Relaxed surfaces of Pb4BaSe5 (I4/m)

Miller indices refer to the conventional cell with roughly a = 9.9 Å, c = 6.2 Å. A slab's termination, or an adsorbate's site, needn't be the most stable one. Unless it was free, the lattice is the bulk crystal's, which may come from another functional.

A (001) slab (4 Ba, 16 Pb and 20 Se atoms), relaxed in r2SCAN+rVV10:
40
Lattice="9.8634 0 0 0 9.8634 0 0 0 25.1698" pbc="T T F"
Ba 0 0 7.701
Se 4.932 4.932 7.923
Se 3.029 1 7.987
Se 8.863 3.029 7.987
Se 1 6.834 7.987
Se 6.834 8.863 7.987
Pb 5.88 2.028 8.053
Pb 2.028 3.983 8.053
Pb 7.836 5.88 8.053
Pb 3.983 7.836 8.053
Se 0 0 10.823
Pb 2.944 0.972 10.837
Pb 8.892 2.944 10.837
Pb 0.972 6.92 10.837
Pb 6.92 8.892 10.837
Se 5.926 1.891 10.891
Se 1.891 3.937 10.891
Se 7.972 5.926 10.891
Se 3.937 7.972 10.891
Ba 4.932 4.932 11.108
Ba 0 0 14.061
Se 3.041 0.995 14.278
Pb 5.903 1.988 14.332
Se 8.869 3.041 14.278
Pb 1.988 3.96 14.332
Se 4.932 4.932 14.347
Pb 7.875 5.903 14.332
Se 0.995 6.823 14.278
Pb 3.96 7.875 14.332
Se 6.823 8.869 14.278
Pb 2.904 0.948 17.116
Pb 8.915 2.904 17.116
Pb 0.948 6.959 17.116
Pb 6.959 8.915 17.116
Se 0 0 17.247
Se 5.932 1.903 17.183
Se 1.903 3.931 17.183
Se 7.961 5.932 17.183
Se 3.931 7.961 17.183
Ba 4.932 4.932 17.469

A (130) slab (4 Ba, 16 Pb and 20 Se atoms), relaxed in r2SCAN+rVV10:
40
Lattice="6.2465 0 0 3.1233 15.5954 0 0 0 25.3578" pbc="T T F"
Ba 6.247 9.376 7.857
Se 6.247 6.154 8.022
Se 3.123 15.577 8.037
Se 3.123 3.114 8.103
Pb 3.123 6.173 8.061
Se 3.123 9.308 8.051
Se 6.247 12.562 8.105
Pb 6.247 3.049 8.161
Pb 3.123 12.62 8.178
Pb 6.247 15.572 8.16
Se 3.123 6.221 10.891
Pb 6.247 6.287 10.896
Pb 3.123 9.37 10.916
Se 3.123 0.002 11.021
Pb 3.123 3.081 10.953
Se 6.247 3.211 11.018
Se 6.247 9.36 11.044
Se 3.123 12.396 11.023
Pb 6.247 12.39 11.041
Ba 0 0.002 11.221
Ba 3.123 6.236 14.137
Se 3.123 3.028 14.34
Se 6.247 6.237 14.337
Se 3.123 9.438 14.335
Pb 6.247 9.444 14.317
Se 6.247 12.474 14.314
Pb 6.247 3.157 14.405
Pb 3.123 12.464 14.442
Se 6.247 0.017 14.466
Pb 6.247 15.547 14.462
Pb 3.123 3.189 17.197
Pb 6.247 6.262 17.198
Pb 3.123 9.214 17.18
Se 3.123 0.084 17.336
Pb 6.247 0.065 17.297
Se 6.247 3.124 17.255
Se 3.123 6.257 17.321
Se 6.247 9.272 17.252
Se 3.123 12.526 17.307
Ba 6.247 12.457 17.501

A (100) slab (3 Ba, 12 Pb and 15 Se atoms), relaxed in r2SCAN+rVV10:
30
Lattice="6.2465 0 0 0 9.8634 0 0 0 29.5707" pbc="T T F"
Se 3.123 3.942 8.015
Pb 0 4.03 8.153
Se 0 6.717 8.889
Pb 3.123 6.625 8.963
Ba 0 9.81 9.735
Se 3.123 0.055 9.899
Pb 3.123 2.855 10.76
Se 0 2.996 10.836
Se 3.123 5.976 11.739
Pb 0 5.941 11.842
Pb 3.123 8.968 12.734
Se 0 8.882 12.806
Se 3.123 1.9 13.81
Pb 0 1.951 13.882
Se 0 4.932 14.785
Ba 3.123 4.932 14.785
Pb 0 7.912 15.689
Se 3.123 7.964 15.761
Pb 3.123 0.896 16.836
Se 0 0.982 16.765
Pb 0 3.922 17.729
Se 3.123 3.887 17.831
Se 0 6.867 18.735
Pb 3.123 7.008 18.811
Se 3.123 9.809 19.672
Ba 0 0.053 19.835
Pb 3.123 3.238 20.607
Se 0 3.147 20.682
Pb 0 5.833 21.418
Se 3.123 5.922 21.555

A (112) slab (4 Ba, 16 Pb and 20 Se atoms), relaxed in r2SCAN+rVV10:
40
Lattice="7.6419 0 0 0 13.949 0 0 0 26.7002" pbc="T T F"
Se 4.998 1.537 8.027
Pb 5.327 8.374 8.28
Se 6.277 10.965 8.637
Pb 6.266 3.939 8.716
Ba 7.622 13.899 8.819
Se 0.037 7.088 9.108
Se 1.107 2.856 9.679
Pb 1.175 9.725 9.77
Pb 2.485 5.532 10.314
Se 2.585 12.556 10.305
Pb 3.885 1.316 10.567
Se 3.832 8.347 10.709
Pb 5.041 11.192 11.237
Se 5.035 4.143 11.299
Se 6.389 13.943 11.714
Ba 6.388 6.965 12.035
Pb 0.003 2.768 12.384
Se 0.139 9.824 12.429
Se 1.456 5.489 12.939
Pb 1.299 12.548 12.907
Se 2.356 1.485 13.761
Pb 2.513 8.376 13.793
Pb 3.809 4.206 14.316
Se 3.673 11.099 14.271
Ba 5.067 0.01 14.665
Se 5.066 6.98 14.986
Se 6.42 2.831 15.401
Pb 6.413 9.731 15.463
Se 7.622 12.577 15.991
Pb 7.569 5.658 16.133
Pb 1.327 1.443 16.386
Se 1.227 8.368 16.395
Pb 2.637 11.199 16.93
Se 2.706 4.118 17.021
Se 3.775 13.835 17.592
Ba 3.832 7.025 17.881
Pb 5.189 3.035 17.984
Se 5.177 9.959 18.064
Pb 6.127 12.549 18.42
Se 6.456 5.438 18.673
